Relaxed surfaces of Al2Se2Te (Cc)

Miller indices refer to the conventional cell with roughly a = 12.0 Å, b = 6.9 Å, c = 7.6 Å, beta = 121.1°. A slab's termination, or an adsorbate's site, needn't be the most stable one. Unless it was free, the lattice is the bulk crystal's, which may come from another functional.

A (110) slab (12 Al, 12 Se and 6 Te atoms), relaxed in r2SCAN+rVV10 with the first 13 atoms held:
30
Lattice="6.9489 0 0 -3.2495 6.6714 0 0 0 30.8636" pbc="T T F"
Al 4.905 0.978 11.353
Se 4.981 3.29 12.137
Te 0.497 6.054 12.928
Te 1.471 2.401 13.998
Al 3.812 3.313 14.314
Se 3.999 5.67 14.971
Al 1.688 6.406 15.135
Se 4.996 2.028 16.004
Al 0.333 2.878 16.199
Se 0.453 5.212 16.911
Al -1.871 5.932 17.152
Se 1.455 1.573 17.935
Te 3.919 4.336 18.727
Te 1.224 2.754 7.038
Te 4.781 4.21 8.17
Al 0.316 4.525 8.766
Se 3.837 0.417 9.22
Al 1.687 1.582 9.257
Al 3.733 4.627 10.408
Se 1.555 3.603 10.687
Se 0.269 0.307 11.002
Te 4.866 0.541 19.906
Al 0.302 1.612 20.054
Al -1.877 4.819 20.933
Se 0.175 3.695 21.309
Se 1.43 0.434 21.806
Al 1.84 5.352 21.909
Al 3.675 1.415 22.091
Se 3.637 3.83 22.64
Se 4.597 0.043 23.743
